Relaxed structures from a DFT study of interstitial H at the threading mixed (a+c) dislocation in GaN (P63mc)

They can include metastable forms and reference structures, such as a clean host or a free molecule. Learned potentials proposed many of the starting structures, and made any amorphous part.

The defect in the dipole's cell (Ga336HN336, charge +1), relaxed in r2SCAN:
673
Lattice="19.2073 -19.3712 2.4399 18.9034 19.3712 -3.2153 0 0 10.3674" pbc="T T T"
N 16.953 11.991 -1.868
N 21.709 9.214 -1.776
N 20.168 11.984 -1.76
N 23.334 11.997 -1.796
N 15.478 14.837 -1.812
N 18.725 14.767 -1.66
Ga 13.678 10.153 -1.552
N 21.918 14.763 -1.639
Ga 28.028 7.477 -1.502
Ga 26.442 10.177 -1.373
N 20.625 17.535 -1.433
N 17.448 17.569 -1.443
Ga 16.893 10.113 -1.277
Ga 15.339 12.939 -1.318
Ga 24.907 7.432 -1.199
Ga 23.295 10.163 -1.181
Ga 24.933 12.922 -1.189
Ga 26.613 4.725 -1.117
Ga 18.548 7.347 -1.141
Ga 21.756 7.389 -1.084
Ga 20.113 10.132 -1.15
Ga 18.572 12.895 -1.13
Ga 21.771 12.908 -1.092
Ga 17.155 15.694 -1.001
Ga 20.338 4.611 -0.91
Ga 23.51 4.649 -0.932
Ga 20.358 15.67 -0.94
Ga 28.583 2.096 -0.762
Ga 25.462 1.914 -0.681
Ga 19.082 18.449 -0.713
Ga 35.343 0.97 -0.621
Ga 32.239 1.238 -0.563
Ga 19.148 1.821 -0.621
Ga 22.308 1.864 -0.625
Ga 30.309 -0.508 -0.5
N 32.562 4.778 -0.37
Ga 21.063 -0.928 -0.291
Ga 24.222 -0.892 -0.314
Ga 27.352 -0.808 -0.329
N 7.076 4.636 -0.282
Ga 12.853 0.537 -0.128
Ga 34.173 3.785 -0.1
N 10.353 4.57 -0.114
N 8.86 7.389 -0.063
Ga 26.212 -3.641 0.027
Ga 9.882 0.84 0.028
Ga 3.565 0.918 0.049
Ga 6.73 0.911 0.036
N 31.314 -4.412 0.12
N 10.522 10.198 0.099
Ga 29.494 -3.6 0.245
N 12.119 7.317 0.219
Ga 16.795 -3.796 0.315
Ga 5.441 3.692 0.262
Ga 8.653 3.66 0.329
N 29.555 4.811 0.288
N 13.719 4.402 0.402
N 27.977 7.48 0.436
N 13.722 10.172 0.421
Ga 7.208 6.463 0.453
Ga 11.927 3.57 0.556
Ga 10.428 6.406 0.639
N 15.33 7.277 0.59
N 26.401 10.191 0.571
Ga 31.275 -6.312 0.728
N 12.203 -4.763 0.721
Ga 31.186 4.082 0.732
N 24.891 7.421 0.747
N 16.916 10.12 0.689
N 15.373 12.964 0.65
Ga 15.399 -6.578 0.831
N 26.597 4.693 0.825
N 18.567 7.328 0.823
N 20.113 10.134 0.807
N 23.275 10.169 0.769
N 18.57 12.916 0.83
N 24.889 12.951 0.76
N 10.641 -7.425 0.879
N 17.134 4.5 0.928
Ga 29.604 6.628 0.892
N 21.761 7.375 0.87
Ga 12.082 9.195 0.866
N 21.746 12.929 0.861
N 33.478 -1.662 0.988
N 23.528 4.622 1.019
Ga 13.674 6.281 1.017
N 17.13 15.725 0.961
N 20.32 15.704 1.016
Ga 13.845 -9.254 1.07
N 20.368 4.579 1.05
Ga 28.014 9.289 1.06
Ga 13.697 12.043 1.072
N 7.546 -7.378 1.231
Ga 13.846 -4.053 1.181
Ga 33.131 -3.545 1.245
N 28.649 2.011 1.177
Ga 15.278 9.166 1.188
N 19.037 18.492 1.241
Ga 12.275 -6.573 1.33
N 9.222 -4.659 1.261
N 35.349 1.028 1.339
N 19.178 1.777 1.339
N 22.344 1.832 1.333
N 25.507 1.875 1.279
Ga 26.498 6.541 1.318
Ga 24.875 9.256 1.34
Ga 16.933 11.976 1.349
N 30.293 -0.538 1.427
N 32.241 1.333 1.354
N 16.019 1.631 1.353
Ga 28.186 3.839 1.425
Ga 16.954 6.395 1.404
Ga 18.51 9.196 1.403
Ga 23.336 11.996 1.437
Ga 15.453 14.791 1.401
Ga 10.689 -9.223 1.498
N 6.155 -4.602 1.49
Ga 20.19 6.449 1.55
Ga 23.369 6.482 1.523
Ga 21.714 9.226 1.454
Ga 20.155 11.976 1.467
N 11.201 -1.981 1.559
N 24.249 -0.926 1.641
N 27.367 -0.847 1.615
Ga 15.613 3.503 1.589
Ga 18.702 14.741 1.561
Ga 21.9 14.747 1.59
N 8.055 -1.847 1.679
N 14.766 -1.369 1.702
N 17.91 -1.06 1.723
N 21.089 -0.967 1.666
Ga 35.141 -0.861 1.742
Ga 18.815 3.649 1.746
Ga 25.135 3.735 1.692
Ga 9.16 -6.495 1.775
Ga 10.828 -3.818 1.844
N 4.891 -1.83 1.755
N 12.837 0.568 1.801
Ga 22 3.697 1.774
N 34.143 3.866 1.83
Ga 17.431 17.53 1.782
Ga 20.6 17.511 1.794
N 23.038 -3.714 1.947
Ga 32.119 -0.597 1.872
N 19.879 -3.751 2.021
N 26.244 -3.675 1.988
N 3.589 0.942 2.004
N 6.754 0.939 1.991
N 9.897 0.882 1.979
Ga 27.157 1.036 2.011
Ga 30.352 1.452 2.024
N 23.064 -14.728 2.122
Ga 7.763 -3.704 2.129
Ga 17.677 0.827 2.105
Ga 20.813 0.908 2.082
Ga 23.975 0.949 2.055
N 19.895 -14.722 2.192
N 21.625 -6.489 2.189
N 24.818 -6.464 2.172
Ga 4.626 -3.689 2.25
N 29.506 -3.578 2.179
Ga 14.658 0.575 2.248
Ga 33.853 2.014 2.153
N 5.466 3.717 2.219
N 21.627 -11.982 2.269
N 24.825 -11.975 2.251
N 23.268 -9.229 2.26
N 26.485 -9.207 2.32
N 28.056 -6.411 2.326
N 16.774 -3.883 2.252
Ga 29.022 -1.691 2.316
N 8.684 3.696 2.292
N 16.776 -14.656 2.388
N 18.472 -11.967 2.432
N 20.093 -9.247 2.358
N 18.476 -6.537 2.371
Ga 19.56 -1.885 2.441
Ga 22.719 -1.843 2.387
Ga 25.878 -1.796 2.385
Ga 12.879 -1.399 2.403
Ga 9.704 -1.002 2.381
Ga 6.518 -0.93 2.447
N 7.23 6.483 2.413
Ga 19.607 -18.455 2.525
Ga 16.395 -2.035 2.531
Ga 3.344 -0.924 2.486
N 11.961 3.594 2.514
N 16.937 -9.253 2.617
N 31.074 3.773 2.553
N 10.464 6.425 2.605
Ga 21.473 -15.686 2.724
N 31.342 -6.303 2.705
Ga 21.494 -4.625 2.69
Ga 24.669 -4.59 2.668
Ga 11.565 1.697 2.712
Ga 2.043 1.845 2.732
Ga 5.21 1.848 2.709
Ga 8.384 1.815 2.722
Ga 18.337 -15.676 2.841
N 15.333 -11.932 2.752
Ga 23.237 -7.376 2.844
N 15.341 -6.556 2.769
Ga 27.923 -4.511 2.794
N 29.543 6.559 2.827
N 12.118 9.19 2.838
Ga 20.061 -12.919 2.941
Ga 23.22 -12.912 2.852
Ga 21.696 -10.155 2.937
Ga 24.871 -10.133 2.911
Ga 20.089 -7.41 2.95
Ga 26.439 -7.339 2.9
Ga 18.391 -4.682 2.857
Ga 7.098 4.609 2.94
Ga 32.683 4.708 2.865
Ga 28.083 -10.123 3.036
N 13.786 -9.233 3.009
N 13.728 -3.778 3
N 13.737 6.292 2.994
N 27.966 9.256 3
N 13.717 12.061 3.045
Ga 18.553 -10.16 3.117
Ga 29.677 -7.286 3.14
Ga 10.36 4.526 3.099
Ga 16.939 -12.88 3.179
N 12.201 -11.886 3.201
Ga 16.969 -7.434 3.233
N 33.118 -3.535 3.201
Ga 8.849 7.371 3.153
N 15.308 9.167 3.16
N 12.213 -6.522 3.269
Ga 15.319 -4.717 3.326
N 26.448 6.49 3.262
N 24.849 9.235 3.287
Ga 10.488 10.181 3.31
N 16.95 11.995 3.316
Ga 15.414 -10.133 3.445
N 10.634 -9.2 3.438
Ga 31.371 -4.444 3.358
N 28.103 3.738 3.365
N 16.981 6.375 3.37
Ga 12.08 7.29 3.429
N 18.523 9.194 3.365
N 21.709 9.215 3.407
N 20.167 11.985 3.424
N 23.334 11.997 3.387
N 15.469 14.851 3.374
N 15.545 3.516 3.525
Ga 29.686 4.767 3.501
N 20.182 6.425 3.507
N 23.339 6.447 3.473
N 18.723 14.768 3.524
N 21.918 14.764 3.544
Ga 13.829 -12.79 3.595
N 25.077 3.679 3.639
Ga 13.76 4.412 3.64
Ga 13.678 10.155 3.631
Ga 13.84 -7.435 3.667
N 9.101 -6.458 3.718
N 35.104 -0.818 3.697
N 18.774 3.618 3.705
N 21.954 3.653 3.728
Ga 28.032 7.467 3.676
N 17.441 17.572 3.742
N 10.734 -3.736 3.779
N 32.109 -0.57 3.805
Ga 15.297 7.284 3.801
Ga 26.444 10.174 3.81
N 20.622 17.535 3.751
Ga 12.265 -10.093 3.868
Ga 16.892 10.116 3.907
Ga 15.335 12.946 3.865
Ga 12.349 -4.721 3.966
N 20.765 0.86 4.037
N 23.923 0.897 4.013
N 27.112 0.981 3.979
N 30.288 1.312 3.962
Ga 18.548 7.348 4.043
Ga 24.909 7.43 3.984
Ga 20.113 10.133 4.034
Ga 23.296 10.162 4.003
Ga 24.933 12.922 3.995
Ga 10.706 -7.405 4.124
N 7.696 -3.657 4.074
N 17.63 0.787 4.055
N 33.822 2.094 4.105
Ga 17.088 4.551 4.141
Ga 26.619 4.722 4.063
Ga 21.756 7.389 4.1
Ga 18.571 12.897 4.054
Ga 21.771 12.908 4.092
N 4.574 -3.651 4.201
Ga 33.476 -1.741 4.224
N 14.622 0.548 4.181
Ga 17.153 15.696 4.184
Ga 20.357 15.671 4.244
N 22.674 -1.892 4.342
N 25.839 -1.849 4.342
N 28.948 -1.788 4.268
N 12.827 -1.327 4.339
N 9.645 -0.952 4.341
Ga 20.339 4.612 4.274
Ga 23.513 4.649 4.252
N 19.512 -1.938 4.395
N 3.291 -0.883 4.44
N 6.459 -0.884 4.403
Ga 28.621 2.087 4.419
N 19.624 -18.422 4.481
Ga 7.572 -7.377 4.472
Ga 9.252 -4.684 4.505
N 16.395 -2.112 4.482
Ga 25.471 1.914 4.504
Ga 19.079 18.449 4.471
N 21.447 -4.664 4.642
N 24.644 -4.624 4.628
Ga 30.341 -0.598 4.563
Ga 35.332 0.97 4.559
Ga 32.174 1.273 4.576
Ga 15.993 1.709 4.575
Ga 19.149 1.821 4.563
Ga 22.311 1.865 4.559
N 21.489 -15.663 4.677
Ga 6.149 -4.618 4.726
N 11.501 1.78 4.67
N 1.99 1.886 4.686
N 5.163 1.888 4.664
N 8.343 1.863 4.679
N 18.338 -15.644 4.79
N 23.228 -12.895 4.806
N 23.218 -7.391 4.798
N 18.317 -4.738 4.802
N 27.912 -4.569 4.765
Ga 11.149 -2.069 4.793
Ga 27.368 -0.818 4.849
N 32.611 4.839 4.798
N 20.052 -12.903 4.891
N 21.681 -10.153 4.888
N 24.876 -10.13 4.868
N 20.046 -7.429 4.897
N 26.442 -7.356 4.863
Ga 8.024 -1.881 4.905
Ga 14.739 -1.284 4.94
Ga 17.889 -0.997 4.945
Ga 21.064 -0.928 4.893
Ga 24.224 -0.891 4.868
N 7.077 4.635 4.902
N 28.107 -10.121 5.002
Ga 4.864 -1.853 4.984
N 16.909 -12.859 5.12
N 18.517 -10.159 5.062
N 29.714 -7.299 5.113
Ga 12.853 0.537 5.056
Ga 34.179 3.791 5.072
N 10.353 4.569 5.07
N 8.86 7.387 5.12
Ga 18.094 -17.507 5.246
N 16.902 -7.463 5.175
Ga 23.012 -3.681 5.174
Ga 26.212 -3.643 5.208
Ga 9.882 0.84 5.212
Ga 3.564 0.917 5.232
Ga 6.73 0.911 5.22
N 15.203 -4.806 5.263
N 31.307 -4.401 5.302
Ga 19.865 -3.71 5.253
N 10.522 10.193 5.282
Ga 19.954 -14.756 5.426
Ga 23.104 -14.755 5.352
N 15.359 -10.148 5.385
Ga 21.624 -6.463 5.421
Ga 24.799 -6.44 5.398
Ga 29.482 -3.605 5.424
Ga 5.442 3.692 5.445
N 29.532 4.84 5.446
N 12.12 7.315 5.402
N 13.765 -12.826 5.532
Ga 21.66 -11.993 5.502
Ga 24.836 -11.985 5.477
Ga 23.274 -9.22 5.49
Ga 26.47 -9.206 5.542
Ga 28.016 -6.404 5.541
Ga 16.796 -3.796 5.499
Ga 8.653 3.66 5.513
Ga 16.864 -14.702 5.631
Ga 20.121 -9.237 5.595
N 13.765 -7.47 5.607
Ga 18.498 -6.505 5.612
N 13.719 4.401 5.586
Ga 7.208 6.462 5.637
N 27.966 7.493 5.616
N 13.722 10.17 5.604
Ga 18.529 -11.982 5.671
Ga 11.928 3.57 5.739
N 12.202 -10.124 5.808
Ga 31.206 4.246 5.846
Ga 10.428 6.405 5.823
N 15.331 7.276 5.774
N 26.397 10.195 5.753
N 15.371 12.965 5.833
Ga 16.988 -9.257 5.858
Ga 31.274 -6.307 5.909
N 12.203 -4.764 5.904
N 24.889 7.422 5.93
N 16.915 10.12 5.873
N 24.888 12.952 5.943
Ga 15.408 -11.956 5.989
Ga 15.399 -6.579 6.014
N 26.596 4.695 6.006
N 18.567 7.328 6.006
Ga 12.082 9.192 6.05
N 20.113 10.134 5.991
N 23.274 10.17 5.953
N 18.569 12.916 6.014
N 21.745 12.93 6.045
N 10.641 -7.427 6.063
N 17.136 4.5 6.112
Ga 29.592 6.653 6.068
N 21.761 7.374 6.054
N 17.128 15.725 6.144
N 33.446 -1.629 6.194
N 20.371 4.579 6.234
N 23.532 4.621 6.204
Ga 13.675 6.28 6.2
Ga 28.01 9.298 6.243
N 20.319 15.704 6.2
Ga 13.845 -9.256 6.252
Ga 13.697 12.039 6.256
Ga 12.274 -11.914 6.444
N 7.546 -7.379 6.414
N 9.222 -4.659 6.444
Ga 13.846 -4.054 6.364
Ga 33.122 -3.525 6.435
N 28.75 2.015 6.392
Ga 15.278 9.165 6.372
N 19.034 18.492 6.424
Ga 12.275 -6.574 6.513
N 30.297 -0.774 6.53
N 35.346 1.026 6.518
N 32.19 1.359 6.538
N 16.02 1.631 6.536
N 19.182 1.777 6.523
N 22.355 1.831 6.517
N 25.536 1.873 6.465
Ga 26.496 6.544 6.502
Ga 24.874 9.257 6.524
Ga 16.933 11.976 6.532
Ga 28.187 3.849 6.593
Ga 16.955 6.395 6.588
Ga 18.509 9.196 6.587
Ga 21.714 9.226 6.638
Ga 23.336 11.996 6.621
Ga 15.451 14.79 6.584
Ga 10.689 -9.226 6.68
N 6.155 -4.603 6.674
N 11.202 -1.981 6.743
H 29.817 0.119 6.655
Ga 20.191 6.449 6.734
Ga 23.37 6.481 6.706
Ga 20.155 11.976 6.65
Ga 18.701 14.742 6.745
N 21.094 -0.967 6.85
N 24.259 -0.925 6.823
N 27.408 -0.859 6.808
Ga 15.614 3.503 6.773
Ga 21.899 14.748 6.774
N 4.89 -1.83 6.939
N 8.055 -1.847 6.862
N 14.768 -1.367 6.886
N 17.912 -1.06 6.907
Ga 35.132 -0.861 6.93
Ga 18.817 3.649 6.93
Ga 25.139 3.733 6.875
Ga 9.16 -6.496 6.958
Ga 10.828 -3.818 7.028
N 12.837 0.568 6.985
Ga 22.003 3.697 6.958
N 34.133 3.861 7.008
Ga 17.425 17.53 6.965
Ga 20.598 17.511 6.977
N 23.04 -3.712 7.13
Ga 32.089 -0.528 7.082
N 18.035 -17.458 7.201
N 19.881 -3.749 7.204
N 26.248 -3.677 7.172
N 3.588 0.942 7.187
N 6.754 0.939 7.174
N 9.897 0.882 7.163
Ga 23.991 0.95 7.238
Ga 27.2 1.037 7.192
N 23.065 -14.729 7.306
Ga 7.762 -3.704 7.312
Ga 17.679 0.827 7.289
Ga 20.82 0.909 7.266
Ga 33.863 2.007 7.321
N 19.897 -14.722 7.376
N 24.825 -11.977 7.435
N 23.269 -9.229 7.444
N 21.626 -6.487 7.372
N 24.818 -6.464 7.356
N 16.775 -3.881 7.436
Ga 4.626 -3.689 7.433
N 29.501 -3.639 7.377
Ga 14.659 0.575 7.432
Ga 30.536 2.014 7.388
N 5.465 3.717 7.403
N 21.629 -11.982 7.453
N 20.095 -9.245 7.542
N 26.483 -9.214 7.503
N 28.05 -6.435 7.506
N 8.683 3.696 7.476
N 16.785 -14.652 7.574
N 18.477 -11.964 7.615
N 18.478 -6.533 7.554
Ga 19.563 -1.884 7.624
Ga 22.724 -1.841 7.571
Ga 25.884 -1.792 7.564
Ga 28.993 -1.8 7.572
Ga 12.88 -1.4 7.587
Ga 9.704 -1.002 7.565
Ga 6.517 -0.93 7.631
N 7.23 6.483 7.597
Ga 19.604 -18.454 7.708
Ga 16.397 -2.034 7.715
Ga 3.343 -0.924 7.67
N 11.961 3.594 7.698
N 31.054 3.864 7.675
N 16.944 -9.244 7.8
N 10.463 6.425 7.789
Ga 21.474 -15.687 7.907
N 15.353 -11.909 7.931
N 31.341 -6.313 7.887
Ga 21.495 -4.623 7.873
Ga 24.669 -4.589 7.852
Ga 11.565 1.697 7.896
Ga 2.042 1.845 7.916
Ga 5.21 1.848 7.893
Ga 8.384 1.815 7.906
Ga 18.34 -15.677 8.024
Ga 23.221 -12.913 8.036
Ga 23.236 -7.375 8.028
N 15.342 -6.553 7.952
Ga 18.393 -4.679 8.041
Ga 27.907 -4.551 7.985
N 29.539 6.572 8.007
N 12.117 9.189 8.022
Ga 20.064 -12.919 8.125
Ga 21.696 -10.155 8.121
Ga 24.87 -10.137 8.095
Ga 20.09 -7.408 8.133
Ga 26.432 -7.35 8.086
Ga 7.098 4.609 8.124
Ga 32.711 4.708 8.072
Ga 28.082 -10.126 8.22
N 13.789 -9.228 8.192
N 13.728 -3.775 8.183
N 13.736 6.292 8.178
N 27.965 9.261 8.183
N 13.719 12.056 8.229
Ga 18.555 -10.157 8.301
Ga 29.677 -7.294 8.324
Ga 10.359 4.526 8.283
Ga 8.849 7.371 8.337
N 15.308 9.165 8.344
Ga 16.946 -12.876 8.362
N 12.207 -11.877 8.388
Ga 16.972 -7.428 8.417
N 33.111 -3.536 8.386
N 26.448 6.493 8.446
N 12.213 -6.52 8.453
Ga 15.319 -4.713 8.509
Ga 31.369 -4.461 8.546
N 28.106 3.753 8.537
N 18.524 9.192 8.548
N 24.849 9.236 8.47
Ga 10.488 10.18 8.495
Ga 15.423 -10.117 8.629
N 10.633 -9.195 8.621
N 16.981 6.375 8.554
Ga 12.08 7.289 8.612
N 15.544 3.516 8.709
Ga 29.659 4.814 8.73
N 20.182 6.424 8.691
N 23.339 6.447 8.657
Ga 13.856 -12.745 8.779
N 25.076 3.679 8.821
Ga 13.759 4.412 8.823
Ga 13.841 -7.43 8.85
N 9.1 -6.456 8.901
N 35.095 -0.817 8.881
N 18.774 3.618 8.888
N 21.953 3.653 8.911
N 10.733 -3.735 8.963
N 32.07 -0.562 9.004
Ga 15.296 7.283 8.985
Ga 12.266 -10.082 9.051
N 27.1 0.978 9.144
Ga 12.35 -4.719 9.15
N 17.629 0.787 9.238
N 20.763 0.859 9.219
N 23.919 0.895 9.194
N 30.32 1.41 9.186
Ga 10.706 -7.402 9.307
N 7.696 -3.656 9.258
N 33.841 2.092 9.268
Ga 17.087 4.551 9.325
N 4.573 -3.65 9.384
Ga 33.455 -1.742 9.392
N 14.621 0.547 9.365
N 22.673 -1.893 9.525
N 25.838 -1.85 9.518
N 28.973 -1.76 9.501
N 12.827 -1.327 9.523
N 9.644 -0.951 9.524
N 19.511 -1.939 9.579
N 3.29 -0.882 9.624
N 6.458 -0.884 9.586
N 19.622 -18.423 9.664
Ga 7.57 -7.374 9.656
Ga 9.251 -4.683 9.688
N 16.394 -2.113 9.665
N 21.446 -4.665 9.826
N 24.645 -4.623 9.812
Ga 15.993 1.708 9.758
N 5.164 1.889 9.847
N 21.488 -15.663 9.861
Ga 6.148 -4.617 9.91
N 11.501 1.78 9.854
N 1.991 1.886 9.869
N 8.343 1.863 9.862
N 18.336 -15.645 9.974
N 23.228 -12.895 9.99
N 23.218 -7.391 9.982
N 26.443 -7.354 10.049
N 18.316 -4.739 9.986
N 27.915 -4.565 9.952
Ga 11.149 -2.068 9.976
N 20.05 -12.904 10.075
N 21.68 -10.154 10.072
N 24.876 -10.129 10.053
N 20.045 -7.43 10.081
Ga 8.024 -1.88 10.089
Ga 14.738 -1.284 10.123
Ga 17.889 -0.997 10.129
N 18.515 -10.161 10.246
N 28.107 -10.121 10.186
Ga 4.863 -1.853 10.167
N 16.904 -12.862 10.304
N 29.714 -7.301 10.297
Ga 18.095 -17.509 10.43
N 16.901 -7.465 10.359
N 15.203 -4.806 10.447
Ga 19.865 -3.711 10.437
Ga 23.012 -3.682 10.358
Ga 23.103 -14.755 10.536
Ga 19.952 -14.757 10.611
N 15.356 -10.152 10.571
Ga 21.624 -6.464 10.605
Ga 24.799 -6.439 10.582
N 13.759 -12.837 10.719
Ga 21.659 -11.993 10.686
Ga 24.836 -11.985 10.661
Ga 23.274 -9.22 10.674
Ga 26.471 -9.205 10.727
Ga 28.018 -6.4 10.73
Ga 16.861 -14.706 10.813
Ga 20.12 -9.238 10.779
N 13.765 -7.469 10.79
Ga 18.497 -6.507 10.796
Ga 18.526 -11.984 10.855
N 12.203 -10.121 10.99
Ga 16.987 -9.259 11.044
Ga 15.406 -11.959 11.18
Ga 12.273 -11.908 11.631
N 18.04 -17.458 12.383
